Relaxed structures: amorphous SiO2/HfO2 with an oxide layer of 75% B and 25% V

Each slab has the added oxide between SiO2 below and HfO2 above. Learned potentials melted, quenched and relaxed it. DFT then relaxed only its middle, for up to 12 steps.

A slab (B6Hf24O110Si24V2), relaxed in r2SCAN:
166
Lattice="10.5 0 0 0 10.5 0 0 0 29" pbc="T T F"
O 7.371 4.934 5.289
O 4.651 5.591 5.261
O 1.428 1.684 5.537
O 9.384 2.866 5.531
O 2.756 3.813 5.497
O 6.246 7.569 5.476
O 9.777 0.232 5.801
Si 6.162 5.963 5.778
O 4.251 1.66 5.963
Si 10.389 1.69 6.105
O 6.855 2.518 6.141
Si 8.045 3.649 6.118
Si 3.29 5.213 6.08
O 2.093 6.323 6.092
O 6.211 10.37 6.102
Si 2.782 2.344 6.185
O 8.3 8.687 6.249
O 0.492 8.458 6.439
Si 6.706 8.83 6.422
Si 5.757 1.38 6.576
Si 9.676 9.382 6.685
Si 1.117 7.121 7.131
O 6.214 5.723 7.384
O 8.59 4.231 7.558
O 3.717 4.89 7.61
O 10.267 6.33 7.617
O 10.495 1.789 7.737
O 2.528 2.356 7.804
O 6.161 8.542 7.919
O 5.701 1.542 8.189
O 9.468 9.701 8.255
O 0.676 4.146 8.421
Si 9.78 4.975 8.383
Si 5.046 5.304 8.416
O 2.06 7.514 8.402
Si 1.121 2.605 8.578
O 5.727 4.061 9.169
O 4.194 9.512 9.217
O 1.501 9.999 9.216
Si 5.674 8.864 9.435
Si 5.587 2.491 9.505
O 4.15 6.227 9.471
Si 10.412 9.831 9.547
Si 2.674 6.83 9.765
O 9.547 5.327 9.969
O 1.456 2.202 10.089
O 4.131 2.314 10.15
Si 2.826 9.592 10.098
O 5.951 7.489 10.324
O 10.249 8.432 10.335
O 9.835 0.508 10.495
O 1.664 5.769 10.455
O 6.701 2.108 10.59
O 6.435 9.723 10.662
O 2.734 8.12 10.773
Si 2.831 1.851 10.913
Si 0.201 5.523 11.136
O 2.911 0.264 11.214
Si 6.593 8.322 11.582
O 8.107 7.904 11.834
Si 9.677 8.168 11.825
O 0.29 4.145 11.995
Si 9.688 0.616 12.111
Si 6.934 2.178 12.191
O 2.616 2.739 12.246
O 10.362 6.735 12.177
O 8.344 1.413 12.473
O 6.855 3.741 12.636
O 0.37 1.526 12.729
Si 1.079 2.956 12.724
O 9.875 9.573 12.663
O 5.843 1.331 13.046
O 5.866 8.191 13.032
B 6.001 4.618 13.278
O 6.429 5.926 13.345
O 4.769 4.291 13.766
B 6.016 7.111 13.894
O 1.406 3.402 14.275
B 5.936 1.33 14.417
O 6.732 2.258 15.098
Hf 3.35 4.067 15.108
O 5.225 0.481 15.194
O 5.774 7.231 15.237
O 9.843 2.747 15.335
B 0.566 3.234 15.432
O 10.078 6.522 15.39
O 3.212 5.873 15.865
O 8.093 4.889 16.106
O 4.205 2.92 16.268
Hf 8.154 2.798 16.485
O 1.289 3.659 16.499
V 8.94 6.301 16.47
B 6.395 7.186 16.454
O 7.726 7.686 16.509
Hf 5.443 1.42 16.934
O 7.601 0.907 17.148
B 2.938 6.282 17.105
O 5.865 6.729 17.612
O 3.167 7.494 17.696
O 1.917 9.696 17.74
O 6.471 3.101 17.794
O 3.727 0.908 17.9
O 5.86 9.716 17.89
O 9.907 0.308 18.047
O 9.756 5.795 18.039
O 9.453 3.066 18.096
O 2.356 5.402 18.054
O 9.718 8.441 18.141
Hf 7.959 9.678 18.202
Hf 0.63 4.185 18.367
Hf 4.004 9.387 18.421
V 0.582 9.595 18.673
O 1.112 2.624 19.494
Hf 6.071 6.83 19.638
O 7.789 7.865 19.571
Hf 2.973 1.636 19.685
Hf 9.535 1.613 19.653
Hf 6.326 3.493 19.74
Hf 2.757 6.616 19.688
Hf 9.722 7.012 19.657
O 1.032 7.995 19.695
O 4.441 2.78 19.907
O 4.35 7.953 19.851
O 8.18 0.001 19.964
O 7.379 5.253 20.024
O 0.824 0.112 20.106
O 0.783 5.437 20.099
O 4.441 5.427 20.089
O 7.926 2.589 20.214
O 3.948 10.421 20.15
O 2.586 1.314 21.773
O 6.081 1.312 21.767
O 9.59 1.316 21.765
O 2.587 6.563 21.769
O 6.084 6.563 21.769
O 9.588 6.566 21.767
O 2.585 4.041 21.963
O 6.082 4.042 21.958
O 9.584 4.044 21.96
O 2.587 9.289 21.961
O 6.083 9.292 21.965
O 9.586 9.296 21.961
Hf 0.834 5.16 22.253
Hf 4.333 5.161 22.254
Hf 7.833 5.161 22.253
Hf 0.838 10.412 22.254
Hf 4.334 10.41 22.258
Hf 7.834 10.409 22.252
Hf 6.082 2.575 23.348
Hf 9.584 2.574 23.348
Hf 9.586 7.827 23.349
Hf 2.584 2.576 23.355
Hf 2.585 7.825 23.352
Hf 6.084 7.824 23.353
O 0.835 1.286 23.724
O 4.335 1.287 23.727
O 7.835 1.286 23.718
O 0.835 6.537 23.721
O 4.334 6.536 23.724
O 7.836 6.536 23.721
O 0.832 3.727 23.778
O 4.334 3.728 23.78
O 7.831 3.725 23.774
O 0.835 8.979 23.779
O 4.333 8.977 23.785
O 7.835 8.977 23.778

A slab (B6Hf24O110Si24V2), relaxed in r2SCAN:
166
Lattice="10.5 0 0 0 10.5 0 0 0 29" pbc="T T F"
O 0.847 8.879 5.109
O 0.932 1.259 5.325
O 0.265 6.257 5.436
O 2.784 7.264 5.452
Si 1.23 7.497 5.88
O 1.045 3.868 6.03
Si 0.783 10.255 5.961
O 8.918 4.305 6.099
O 5.348 8.243 6.062
O 4.71 5.647 6.189
Si 10.377 4.962 6.343
Si 4.135 7.156 6.309
Si 1.398 2.364 6.454
O 9.794 10.191 6.557
O 8.168 1.87 6.68
O 4.761 0.127 6.846
O 2.973 2.084 6.756
O 6.418 3.913 6.877
O 2.071 10.156 6.979
Si 7.937 3.423 7.053
Si 5.804 9.42 7.13
O 7.31 9.97 7.062
Si 8.584 0.428 7.304
Si 3.33 0.616 7.385
Si 5.347 4.935 7.505
O 1.03 7.616 7.509
O 0.608 2.029 7.835
O 10.328 5.417 7.905
O 3.703 7.353 7.867
O 4.253 4.157 8.414
O 5.888 6.121 8.527
O 8.192 3.64 8.627
O 5.713 8.797 8.634
Si 0.256 6.779 8.674
O 9.165 0.664 8.826
Si 4.938 7.411 8.924
O 3.46 0.611 8.993
O 9.434 7.59 9.151
Si 10.448 1.588 9.252
Si 3.994 3.905 10.042
O 1.074 6.314 9.97
O 1.082 0.832 10.146
Si 8.783 3.882 10.104
O 10.06 2.886 10.152
Si 2.677 1.093 10.279
O 2.991 2.687 10.364
O 8.99 5.419 10.446
O 4.322 7.57 10.396
Si 8.72 7.073 10.554
O 3.345 5.197 10.732
O 7.25 7.433 10.894
O 5.314 3.651 11.029
O 3.385 0.167 11.393
O 7.841 3.367 11.357
Si 3.573 6.631 11.431
Si 0.747 6.601 11.539
O 9.909 7.481 11.681
O 2.176 7.217 11.969
Si 6.472 3.534 12.126
O 0.497 5.282 12.492
O 4.542 6.437 12.731
Si 3.549 0.078 12.97
O 6.343 4.953 13.226
O 6.364 2.451 13.304
B 4.883 5.338 13.39
O 5.052 0.293 13.547
O 2.586 1.26 13.502
O 3.078 9.161 13.539
Si 10.353 4.897 13.895
O 8.731 4.787 14.005
O 0.401 3.387 14.232
O 4.181 4.546 14.174
Si 5.688 1.484 14.42
O 2.084 7.414 14.593
B 3.124 8.32 14.584
Si 7.3 5.067 14.702
B 10.297 2.538 15.116
O 0.36 5.856 15.113
Hf 2.384 1.693 15.346
O 4.479 2.184 15.288
O 7.348 6.503 15.412
B 1.294 6.779 15.449
O 6.837 0.964 15.46
O 0.386 1.395 15.452
O 4.127 8.385 15.527
O 9.171 2.943 15.824
O 6.479 4.147 15.796
Hf 4.412 4.188 16.159
O 4.011 6.146 16.19
O 2.511 0.013 16.275
B 4.518 7.378 16.377
O 7.854 9.177 16.476
O 2.459 3.416 16.682
O 1.386 7.128 16.789
V 7.266 0.147 16.992
B 9.056 2.477 17.074
Hf 7.545 7.235 17.257
O 5.477 7.66 17.383
O 7.835 2.224 17.644
O 5.864 10.271 17.704
O 10.139 2.244 17.919
O 9.425 7.424 17.928
O 5.046 2.392 17.994
O 4.993 4.963 18.093
Hf 2.046 10.097 18.087
O 0.238 5.112 18.269
O 7.734 5.405 18.345
Hf 1.377 3.38 18.422
V 0.837 6.959 18.414
Hf 6.536 3.696 18.499
O 8.41 0.081 18.644
O 0.701 8.777 18.72
O 3.497 9.094 18.672
O 2.279 1.416 18.879
O 2.292 6.47 19.198
O 7.357 8.253 19.205
Hf 5.354 8.848 19.282
Hf 9.264 8.856 19.578
Hf 9.121 1.714 19.705
Hf 4.129 1.925 19.666
O 2.826 3.731 19.672
Hf 9.249 5.113 19.699
Hf 3.983 5.442 19.733
O 7.976 3.428 19.939
O 10.295 0.127 20.244
O 5.22 0.214 20.183
O 0.002 3.422 20.153
O 5.312 3.613 20.23
O 10.207 6.929 20.197
O 5.119 7.031 20.212
O 3.977 1.817 21.842
O 9.224 1.815 21.839
O 3.972 5.308 21.844
O 9.221 5.308 21.846
O 3.975 8.807 21.846
O 9.224 8.805 21.844
O 1.25 1.811 22.039
O 6.501 1.81 22.034
O 1.247 5.31 22.048
O 6.498 5.309 22.041
O 1.249 8.808 22.042
O 6.499 8.809 22.039
Hf 0.138 0.06 22.326
Hf 5.387 0.06 22.328
Hf 0.134 3.559 22.331
Hf 5.384 3.559 22.327
Hf 0.135 7.059 22.334
Hf 5.384 7.057 22.328
Hf 2.722 1.81 23.426
Hf 7.971 1.81 23.423
Hf 2.721 5.308 23.431
Hf 7.97 5.308 23.429
Hf 2.72 8.808 23.429
Hf 7.97 8.808 23.427
O 4.015 0.061 23.798
O 9.263 0.062 23.793
O 4.013 3.559 23.801
O 9.263 3.558 23.803
O 4.012 7.058 23.799
O 9.262 7.059 23.804
O 1.575 0.06 23.852
O 6.824 0.061 23.852
O 1.572 3.558 23.858
O 6.822 3.558 23.852
O 1.572 7.061 23.862
O 6.821 7.06 23.855
